Relaxed structures from a DFT study of the (11-20) twin boundary in WC-type WC

They can include metastable forms and reference structures, such as a clean host or a free molecule. Learned potentials proposed many of the starting structures, and made any amorphous part.

One form of the boundary (WC), relaxed in r2SCAN:
{"group": "Pbam", "cell": {"a": 5.045, "b": 23.623, "c": 2.836}, "sites": [["C", "4g", 0.1218, 0.4048, 0], ["C", "4g", 0.1248, 0.2808, 0], ["C", "4g", 0.125, 0.1577, 0], ["C", "4g", 0.1281, 0.0383, 0], ["W", "4h", 0.2069, 0.5964, 0.5], ["W", "4h", 0.2076, 0.9662, 0.5], ["W", "4h", 0.2088, 0.7194, 0.5], ["W", "4h", 0.21, 0.8427, 0.5]]}

One form of the boundary (36 C and 36 W atoms), relaxed in r2SCAN:
72
Lattice="5.0449 2.8357 0 0 5.6714 0 0 0 26.5028" pbc="T T T"
C 0.568 2.836 0.027
W 3.929 4.253 0.023
C 0.566 5.671 0.022
W 3.929 7.09 0.023
W 1.401 1.417 1.482
C 3.094 2.836 1.477
W 1.401 4.254 1.482
C 3.085 5.671 1.478
W 3.922 4.261 2.938
C 0.54 5.671 2.919
W 3.922 7.082 2.938
C 0.569 2.836 2.966
C 3.088 2.836 4.271
W 1.402 1.421 4.384
W 1.402 4.25 4.384
C 3.047 5.671 4.429
C 0.541 5.671 5.776
W 3.783 4.146 5.921
W 3.783 7.197 5.921
C 1.981 2.836 6.066
C 4.52 5.671 7.413
W 1.12 1.415 7.458
W 1.12 4.257 7.458
C 4.479 2.836 7.571
C 1.983 2.836 8.924
W 3.646 4.261 8.905
C 1.953 5.671 8.876
W 3.646 7.082 8.905
W 1.121 1.418 10.36
C 4.474 2.836 10.365
W 1.121 4.253 10.36
C 4.482 5.671 10.365
C 1.957 2.836 11.821
W 3.639 4.254 11.82
C 1.954 5.671 11.815
W 3.639 7.089 11.82
W 1.116 1.417 13.274
C 4.478 2.836 13.274
W 1.116 4.254 13.274
C 4.477 5.671 13.278
C 1.96 2.836 14.729
W 3.643 4.253 14.733
C 1.951 5.671 14.728
W 3.643 7.09 14.733
W 1.123 1.425 16.189
C 4.505 2.836 16.17
W 1.123 4.246 16.189
C 4.476 5.671 16.218
C 1.957 5.671 17.523
W 3.643 4.257 17.636
W 3.643 7.086 17.636
C 1.998 2.836 17.681
C 4.504 2.836 19.028
W 1.261 1.31 19.173
W 1.261 4.362 19.173
C 3.064 5.671 19.317
C 0.524 2.836 20.664
W 3.925 4.25 20.709
W 3.925 7.093 20.709
C 0.566 5.671 20.823
C 3.092 2.836 22.127
W 1.399 1.426 22.156
W 1.399 4.246 22.156
C 3.062 5.671 22.175
C 0.563 2.836 23.617
W 3.924 4.254 23.612
C 0.571 5.671 23.617
W 3.924 7.089 23.612
W 1.406 1.418 25.071
C 3.091 2.836 25.066
W 1.406 4.253 25.071
C 3.088 5.671 25.073

One form of the boundary (WC), relaxed in r2SCAN:
{"group": "Pmmn", "origin": 2, "cell": {"a": 2.836, "b": 26.366, "c": 5.045}, "sites": [["C", "2b", 0.25, 0.75, 0.5591], ["C", "4e", 0.25, 0.5368, 0.542], ["C", "4e", 0.25, 0.584, 0.0591], ["C", "4e", 0.25, 0.6401, 0.5582], ["C", "4e", 0.25, 0.6949, 0.0595], ["W", "2a", 0.25, 0.25, 0.7738], ["W", "4e", 0.25, 0.0291, 0.7756], ["W", "4e", 0.25, 0.084, 0.2783], ["W", "4e", 0.25, 0.1398, 0.7747], ["W", "4e", 0.25, 0.1948, 0.274]]}

One form of the boundary (WC), relaxed in r2SCAN:
{"group": "P2_1/m", "cell": {"a": 2.836, "b": 26.273, "c": 5.045, "beta": 90.0}, "sites": [["C", "2e", 0.3975, 0.25, 0.0304], ["C", "4f", 0.3946, 0.085, 0.5274], ["C", "4f", 0.3969, 0.1949, 0.5296], ["C", "4f", 0.3993, 0.1386, 0.0301], ["C", "4f", 0.4004, 0.0278, 0.0159], ["W", "2e", 0.1025, 0.75, 0.3031], ["W", "4f", 0.0955, 0.5826, 0.8053], ["W", "4f", 0.1026, 0.6944, 0.8036], ["W", "4f", 0.103, 0.6399, 0.3036], ["W", "4f", 0.1304, 0.531, 0.3089]]}

The cleaved cell (18 C and 18 W atoms, net moment 0.6 μB), relaxed in r2SCAN:
36
Lattice="5.0449 0 0 0 2.8357 0 0 0 39.366" pbc="T T F"
W 3.827 0.715 7.371
C 2.366 2.133 7.424
W 1.399 0.715 8.717
C 4.777 2.133 8.718
W 3.918 0.715 10.187
C 2.234 2.133 10.187
W 1.39 0.715 11.635
C 4.755 2.133 11.64
W 3.915 0.715 13.093
C 2.235 2.133 13.09
W 1.393 0.715 14.548
C 4.756 2.133 14.548
W 3.918 0.715 16
C 2.237 2.133 15.991
W 1.412 0.715 17.471
C 4.755 2.133 17.469
C 2.316 2.133 18.72
W 3.92 0.715 18.919
W 1.121 2.133 20.447
C 2.725 0.715 20.646
C 0.286 0.715 21.897
W 3.629 2.133 21.895
C 2.804 0.715 23.375
W 1.123 2.133 23.366
C 0.286 0.715 24.818
W 3.648 2.133 24.818
C 2.806 0.715 26.276
W 1.127 2.133 26.273
C 0.287 0.715 27.726
W 3.651 2.133 27.73
C 2.808 0.715 29.178
W 1.123 2.133 29.179
C 0.265 0.715 30.648
W 3.643 2.133 30.649
C 2.676 0.715 31.942
W 1.215 2.133 31.995

The cleaved cell (10 C and 10 W atoms, net moment 0.6 μB), relaxed in r2SCAN:
20
Lattice="5.0449 0 0 0 2.8357 0 0 0 27.5633" pbc="T T F"
W 2.617 0.003 7.336
C 4.078 1.421 7.388
W 5.044 0.003 8.68
C 1.665 1.421 8.681
W 2.525 0.003 10.149
C 4.209 1.421 10.15
W 0.008 0.003 11.595
C 1.688 1.421 11.602
W 2.529 0.003 13.055
C 4.209 1.421 13.051
W 0.007 0.003 14.508
C 1.686 1.421 14.512
W 2.53 0.003 15.968
C 4.211 1.421 15.962
W 0.003 0.003 17.415
C 1.687 1.421 17.414
W 2.522 0.003 18.883
C 4.188 1.421 18.883
W 0.094 0.003 20.227
C 1.555 1.421 20.175
